Relaxed surfaces of CaLa2Cu6 (P6/mmm)

Miller indices refer to the conventional cell with roughly a = 7.4 Å, c = 3.9 Å. A slab's termination, or an adsorbate's site, needn't be the most stable one. Unless it was free, the lattice is the bulk crystal's, which may come from another functional.

A (11-21) slab (3 Ca, 18 Cu and 6 La atoms), relaxed in RPBE:
27
Lattice="8.5107 0 0 -1.5489 8.3685 0 0 0 21.9913" pbc="T T F"
Cu 0.229 0.275 8.01
Cu 5.393 3.074 8.027
Cu 2.041 5.862 8.027
La 3.329 0.592 8.41
La -0.024 3.381 8.41
Ca 5.145 6.185 8.399
Cu 6.476 0.963 8.695
Cu 3.134 3.768 8.703
Cu -0.232 6.543 8.695
Cu 1.993 2.396 10.491
Cu 7.16 5.206 10.506
Cu 3.816 7.988 10.506
Ca 0 0 10.996
La 5.168 2.781 10.996
La 1.794 5.588 10.996
Cu 3.145 0.381 11.486
Cu -0.198 3.162 11.486
Cu 4.969 5.973 11.5
Cu 7.193 1.825 13.296
Cu 3.827 4.601 13.288
Cu 0.486 7.405 13.296
Ca 1.817 2.184 13.592
La 6.986 4.988 13.581
La 3.633 7.777 13.581
Cu 4.921 2.507 13.964
Cu 1.569 5.295 13.964
Cu 6.733 8.093 13.981

A (11-21) slab with H added as an adsorbate (3 Ca, 18 Cu, 1 H and 6 La atoms), relaxed in RPBE with the first 15 atoms held:
28
Lattice="8.5107 0 0 -1.5489 8.3685 0 0 0 21.9913" pbc="T T F"
Cu 0.229 0.275 6.76
Cu 5.393 3.074 6.777
Cu 2.041 5.862 6.777
Ca 5.145 6.185 7.149
La 3.329 0.592 7.16
La -0.024 3.381 7.16
Cu 6.476 0.963 7.445
Cu -0.232 6.543 7.445
Cu 3.134 3.768 7.453
Cu 1.993 2.396 9.241
Cu 7.16 5.206 9.256
Cu 3.816 7.988 9.256
Ca 0 0 9.746
La 5.168 2.781 9.746
La 1.794 5.588 9.746
Cu 3.167 0.382 10.234
Cu -0.2 3.184 10.234
Cu 4.94 5.938 10.223
Cu 7.21 1.798 12.008
Cu 3.769 4.53 12.002
Cu 0.456 7.417 12.008
Ca 1.767 2.124 12.368
La 6.898 5.03 12.387
La 3.691 7.698 12.387
Cu 4.902 2.442 12.675
Cu 1.509 5.265 12.675
Cu 6.673 8.022 12.838
H 5.699 6.85 13.61

A (11-21) slab with H added as an adsorbate (3 Ca, 18 Cu, 1 H and 6 La atoms), relaxed in RPBE with the first 15 atoms held:
28
Lattice="8.5107 0 0 -1.5489 8.3685 0 0 0 21.9913" pbc="T T F"
Cu 0.229 0.275 6.76
Cu 5.393 3.074 6.777
Cu 2.041 5.862 6.777
Ca 5.145 6.185 7.149
La 3.329 0.592 7.16
La -0.024 3.381 7.16
Cu 6.476 0.963 7.445
Cu -0.232 6.543 7.445
Cu 3.134 3.768 7.453
Cu 1.993 2.396 9.241
Cu 7.16 5.206 9.256
Cu 3.816 7.988 9.256
Ca 0 0 9.746
La 5.168 2.781 9.746
La 1.794 5.588 9.746
Cu -0.237 3.105 10.192
Cu 3.142 0.4 10.269
Cu 4.983 5.97 10.261
Cu 7.107 1.714 11.981
Cu 3.791 4.581 11.997
Cu 0.492 7.338 12.032
Ca 1.686 2.187 12.435
La 7.052 4.861 12.401
La 3.558 7.668 12.351
Cu 4.829 2.442 12.669
Cu 6.686 7.976 12.667
Cu 1.512 5.168 12.846
H 0.53 4.018 13.596

A (11-21) slab with H added as an adsorbate (3 Ca, 18 Cu, 1 H and 6 La atoms), relaxed in RPBE with the first 15 atoms held:
28
Lattice="8.5107 0 0 -1.5489 8.3685 0 0 0 21.9913" pbc="T T F"
Cu 0.229 0.275 6.76
Cu 5.393 3.074 6.777
Cu 2.041 5.862 6.777
Ca 5.145 6.185 7.149
La 3.329 0.592 7.16
La -0.024 3.381 7.16
Cu 6.476 0.963 7.445
Cu -0.232 6.543 7.445
Cu 3.134 3.768 7.453
Cu 1.993 2.396 9.241
Cu 7.16 5.206 9.256
Cu 3.816 7.988 9.256
Ca 0 0 9.746
La 5.168 2.781 9.746
La 1.794 5.588 9.746
Cu 3.166 0.378 10.236
Cu -0.204 3.182 10.236
Cu 4.93 5.926 10.201
Cu 7.197 1.854 12.03
Cu 0.513 7.414 12.03
Ca 1.845 2.218 12.331
Cu 3.898 4.686 12.258
La 6.894 5.056 12.388
La 3.717 7.699 12.388
Cu 4.903 2.446 12.704
Cu 1.513 5.266 12.704
Cu 6.8 8.173 12.739
H 4.755 5.715 13.401

A (11-21) slab with H added as an adsorbate (3 Ca, 18 Cu, 1 H and 6 La atoms), relaxed in RPBE with the first 15 atoms held:
28
Lattice="8.5107 0 0 -1.5489 8.3685 0 0 0 21.9913" pbc="T T F"
Cu 0.229 0.275 6.76
Cu 5.393 3.074 6.777
Cu 2.041 5.862 6.777
Ca 5.145 6.185 7.149
La 3.329 0.592 7.16
La -0.024 3.381 7.16
Cu 6.476 0.963 7.445
Cu -0.232 6.543 7.445
Cu 3.134 3.768 7.453
Cu 1.993 2.396 9.241
Cu 7.16 5.206 9.256
Cu 3.816 7.988 9.256
Ca 0 0 9.746
La 5.168 2.781 9.746
La 1.794 5.588 9.746
Cu 3.138 0.386 10.236
Cu -0.192 3.156 10.236
Cu 4.923 5.918 10.288
Cu 7.151 1.862 12.064
Cu 0.529 7.37 12.064
Cu 3.859 4.639 12.152
La 7.019 5.014 12.305
La 3.652 7.814 12.305
Ca 1.812 2.178 12.364
Cu 6.755 8.12 12.702
Cu 4.867 2.526 12.807
Cu 1.598 5.245 12.807
H 3.195 3.841 13.444

A (11-21) slab with OH added as an adsorbate (3 Ca, 18 Cu, 1 H, 6 La and 1 O atoms), relaxed in RPBE with the first 15 atoms held:
29
Lattice="8.5107 0 0 -1.5489 8.3685 0 0 0 21.9913" pbc="T T F"
Cu 0.229 0.275 6.76
Cu 5.393 3.074 6.777
Cu 2.041 5.862 6.777
Ca 5.145 6.185 7.149
La 3.329 0.592 7.16
La -0.024 3.381 7.16
Cu 6.476 0.963 7.445
Cu -0.232 6.543 7.445
Cu 3.134 3.768 7.453
Cu 1.993 2.396 9.241
Cu 7.16 5.206 9.256
Cu 3.816 7.988 9.256
Ca 0 0 9.746
La 5.168 2.781 9.746
La 1.794 5.588 9.746
Cu 4.945 5.945 10.238
Cu 3.183 0.377 10.265
Cu -0.209 3.198 10.265
Cu 3.693 4.44 11.883
Cu 7.145 1.871 12.045
Cu 0.539 7.367 12.045
Ca 1.779 2.139 12.361
La 6.785 5.08 12.537
La 3.76 7.596 12.537
Cu 6.842 8.225 12.633
Cu 4.829 2.379 12.669
Cu 1.46 5.181 12.669
O 5.077 6.103 13.96
H 4.544 5.462 14.467

A (11-21) slab with OH added as an adsorbate (3 Ca, 18 Cu, 1 H, 6 La and 1 O atoms), relaxed in RPBE with the first 15 atoms held:
29
Lattice="8.5107 0 0 -1.5489 8.3685 0 0 0 21.9913" pbc="T T F"
Cu 0.229 0.275 6.76
Cu 5.393 3.074 6.777
Cu 2.041 5.862 6.777
Ca 5.145 6.185 7.149
La 3.329 0.592 7.16
La -0.024 3.381 7.16
Cu 6.476 0.963 7.445
Cu -0.232 6.543 7.445
Cu 3.134 3.768 7.453
Cu 1.993 2.396 9.241
Cu 7.16 5.206 9.256
Cu 3.816 7.988 9.256
Ca 0 0 9.746
La 5.168 2.781 9.746
La 1.794 5.588 9.746
Cu -0.241 3.104 10.185
Cu 3.136 0.407 10.268
Cu 4.99 5.966 10.268
Cu 7.073 1.665 11.914
Cu 3.831 4.566 12.008
Cu 0.466 7.376 12.033
La 3.569 7.678 12.345
Ca 1.629 2.223 12.496
La 7.093 4.805 12.468
Cu 4.816 2.417 12.672
Cu 6.66 7.937 12.665
Cu 1.647 5.343 12.832
O 0.354 3.752 13.819
H 0.413 3.793 14.788

A (11-21) slab with OH added as an adsorbate (3 Ca, 18 Cu, 1 H, 6 La and 1 O atoms), relaxed in RPBE with the first 15 atoms held:
29
Lattice="8.5107 0 0 -1.5489 8.3685 0 0 0 21.9913" pbc="T T F"
Cu 0.229 0.275 6.76
Cu 5.393 3.074 6.777
Cu 2.041 5.862 6.777
Ca 5.145 6.185 7.149
La 3.329 0.592 7.16
La -0.024 3.381 7.16
Cu 6.476 0.963 7.445
Cu -0.232 6.543 7.445
Cu 3.134 3.768 7.453
Cu 1.993 2.396 9.241
Cu 7.16 5.206 9.256
Cu 3.816 7.988 9.256
Ca 0 0 9.746
La 5.168 2.781 9.746
La 1.794 5.588 9.746
Cu -0.2 3.159 10.232
Cu 3.176 0.382 10.263
Cu 4.959 5.986 10.288
Cu 7.166 1.802 12.01
Cu 3.767 4.56 11.982
Cu 0.457 7.347 11.982
La 6.946 4.952 12.323
Ca 1.777 2.134 12.35
Cu 6.711 8.052 12.65
Cu 4.879 2.49 12.662
Cu 1.48 5.185 12.654
La 3.564 7.721 12.84
O 3.434 7.631 14.963
H 3.334 7.571 15.923

A (11-21) slab with CO2H added as an adsorbate (1 C, 4 Ca, 24 Cu, 1 H, 8 La and 2 O atoms), relaxed in RPBE with the first 18 atoms held:
40
Lattice="8.5107 0 0 -1.5489 8.3685 0 0 0 24.7109" pbc="T T F"
Cu 0.219 0.263 6.769
Cu 5.363 3.04 6.772
Cu 2.013 5.827 6.772
La 3.312 0.563 7.183
La -0.049 3.359 7.183
Ca 5.129 6.166 7.15
Cu 6.474 0.952 7.472
Cu 3.117 3.746 7.46
Cu -0.242 6.539 7.472
Cu 2.016 2.424 9.298
Cu 7.174 5.224 9.29
Cu 3.831 8.005 9.29
Ca 0 0 9.746
La 5.157 2.79 9.746
La 1.804 5.579 9.746
Cu 3.131 0.364 10.202
Cu -0.212 3.145 10.202
Cu 4.945 5.945 10.193
Cu 7.212 1.838 12.067
Cu 3.843 4.628 12.066
Cu 0.523 7.416 12.084
Ca 1.846 2.204 12.429
La 6.997 4.986 12.467
La 3.646 7.774 12.465
Cu 4.99 2.6 13.015
Cu 1.644 5.367 13.038
Cu 6.83 8.184 12.995
Cu 3.867 1.117 14.707
Cu 0.441 3.914 14.686
Cu 5.588 6.787 14.706
La 6.95 1.504 15.099
Ca 3.598 4.295 15.221
Cu 1.556 1.806 15.319
Cu 6.682 4.656 15.35
La 0.291 7.107 15.297
Cu 3.321 7.328 15.614
C 2.373 6.291 17.06
O 3.09 5.221 17.631
O 1.241 6.505 17.569
H 2.525 4.834 18.34

A (11-21) slab with CO2H added as an adsorbate (1 C, 4 Ca, 24 Cu, 1 H, 8 La and 2 O atoms), relaxed in RPBE with the first 18 atoms held:
40
Lattice="8.5107 0 0 -1.5489 8.3685 0 0 0 24.7109" pbc="T T F"
Cu 0.219 0.263 6.769
Cu 5.363 3.04 6.772
Cu 2.013 5.827 6.772
La 3.312 0.563 7.183
La -0.049 3.359 7.183
Ca 5.129 6.166 7.15
Cu 6.474 0.952 7.472
Cu 3.117 3.746 7.46
Cu -0.242 6.539 7.472
Cu 2.016 2.424 9.298
Cu 7.174 5.224 9.29
Cu 3.831 8.005 9.29
Ca 0 0 9.746
La 5.157 2.79 9.746
La 1.804 5.579 9.746
Cu 3.131 0.364 10.202
Cu -0.212 3.145 10.202
Cu 4.945 5.945 10.193
Cu 7.207 1.841 12.069
Cu 3.843 4.63 12.07
Cu 0.518 7.414 12.08
Ca 1.844 2.204 12.422
La 6.987 4.986 12.47
La 3.647 7.776 12.464
Cu 4.981 2.602 13.016
Cu 1.643 5.362 13.034
Cu 6.83 8.191 13.003
Cu 3.848 1.116 14.694
Cu 0.432 3.914 14.679
Cu 5.58 6.8 14.715
La 6.932 1.513 15.1
La 0.293 7.118 15.21
Cu 1.525 1.783 15.294
Ca 3.587 4.28 15.29
Cu 6.692 4.682 15.364
Cu 3.295 7.354 15.618
C 2.501 6.185 17.064
O 2.996 5.11 17.467
O 1.381 6.647 17.793
H 1.189 5.978 18.492

A (11-21) slab with CO2H added as an adsorbate (1 C, 4 Ca, 24 Cu, 1 H, 8 La and 2 O atoms), relaxed in RPBE with the first 18 atoms held:
40
Lattice="8.5107 0 0 -1.5489 8.3685 0 0 0 24.7109" pbc="T T F"
Cu 0.219 0.263 6.769
Cu 5.363 3.04 6.772
Cu 2.013 5.827 6.772
La 3.312 0.563 7.183
La -0.049 3.359 7.183
Ca 5.129 6.166 7.15
Cu 6.474 0.952 7.472
Cu 3.117 3.746 7.46
Cu -0.242 6.539 7.472
Cu 2.016 2.424 9.298
Cu 7.174 5.224 9.29
Cu 3.831 8.005 9.29
Ca 0 0 9.746
La 5.157 2.79 9.746
La 1.804 5.579 9.746
Cu 3.131 0.364 10.202
Cu -0.212 3.145 10.202
Cu 4.945 5.945 10.193
Cu 3.836 4.619 12.04
Cu 7.217 1.832 12.072
Cu 0.475 7.437 12.068
Ca 1.826 2.204 12.48
La 6.983 4.984 12.482
La 3.627 7.783 12.476
Cu 4.996 2.593 12.991
Cu 1.636 5.398 12.993
Cu 6.784 8.169 13.019
Cu 3.787 1.244 14.708
Cu 0.527 3.97 14.715
Cu 5.599 6.75 14.734
Ca 3.591 4.326 15.11
La 0.251 7.197 15.187
La 7.001 1.566 15.283
Cu 6.75 4.685 15.39
Cu 3.339 7.481 15.374
Cu 1.518 1.83 15.597
C 0.52 0.779 17.059
O 7.939 1.128 17.589
O -0.247 8.26 17.818
H -0.755 8.043 18.633

A (11-21) slab (4 Ca, 24 Cu and 8 La atoms), relaxed in RPBE with the first 18 atoms held:
36
Lattice="8.5107 0 0 -1.5489 8.3685 0 0 0 24.7109" pbc="T T F"
Cu 0.219 0.263 6.769
Cu 5.363 3.04 6.772
Cu 2.013 5.827 6.772
La 3.312 0.563 7.183
La -0.049 3.359 7.183
Ca 5.129 6.166 7.15
Cu 6.474 0.952 7.472
Cu 3.117 3.746 7.46
Cu -0.242 6.539 7.472
Cu 2.016 2.424 9.298
Cu 7.174 5.224 9.29
Cu 3.831 8.005 9.29
Ca 0 0 9.746
La 5.157 2.79 9.746
La 1.804 5.579 9.746
Cu 3.131 0.364 10.202
Cu -0.212 3.145 10.202
Cu 4.945 5.945 10.193
Cu 7.188 1.81 12.034
Cu 3.82 4.592 12.012
Cu 0.472 7.398 12.034
Ca 1.806 2.171 12.466
La 6.962 4.956 12.499
La 3.606 7.748 12.499
Cu 4.962 2.563 12.977
Cu 1.617 5.345 12.977
Cu 6.777 8.146 12.971
Cu 3.845 1.218 14.758
Cu 0.498 4.002 14.758
Cu 5.651 6.793 14.777
La 7.012 1.602 15.064
Ca 3.636 4.371 15.086
La 0.299 7.186 15.064
Cu 1.577 1.896 15.436
Cu 6.75 4.707 15.459
Cu 3.4 7.494 15.459

A (11-21) slab with O added as an adsorbate (4 Ca, 24 Cu, 8 La and 1 O atoms), relaxed in RPBE with the first 18 atoms held:
37
Lattice="8.5107 0 0 -1.5489 8.3685 0 0 0 24.7109" pbc="T T F"
Cu 0.219 0.263 6.769
Cu 5.363 3.04 6.772
Cu 2.013 5.827 6.772
La 3.312 0.563 7.183
La -0.049 3.359 7.183
Ca 5.129 6.166 7.15
Cu 6.474 0.952 7.472
Cu 3.117 3.746 7.46
Cu -0.242 6.539 7.472
Cu 2.016 2.424 9.298
Cu 7.174 5.224 9.29
Cu 3.831 8.005 9.29
Ca 0 0 9.746
La 5.157 2.79 9.746
La 1.804 5.579 9.746
Cu 3.131 0.364 10.202
Cu -0.212 3.145 10.202
Cu 4.945 5.945 10.193
Cu 7.23 1.816 12.076
Cu 3.85 4.628 12.065
Cu 0.47 7.439 12.076
Ca 1.842 2.213 12.508
La 7.011 4.958 12.465
La 3.599 7.796 12.466
Cu 6.726 8.085 12.914
Cu 5.031 2.596 13.005
Cu 1.636 5.418 13.004
Cu 5.509 6.62 14.606
Cu 3.862 1.24 14.731
Cu 0.515 4.023 14.73
Ca 3.589 4.317 15.13
La 7.153 1.416 15.327
La 0.093 7.291 15.328
Cu 6.724 4.616 15.371
Cu 3.319 7.455 15.372
Cu 1.688 2.03 15.56
O 0.424 0.509 16.257
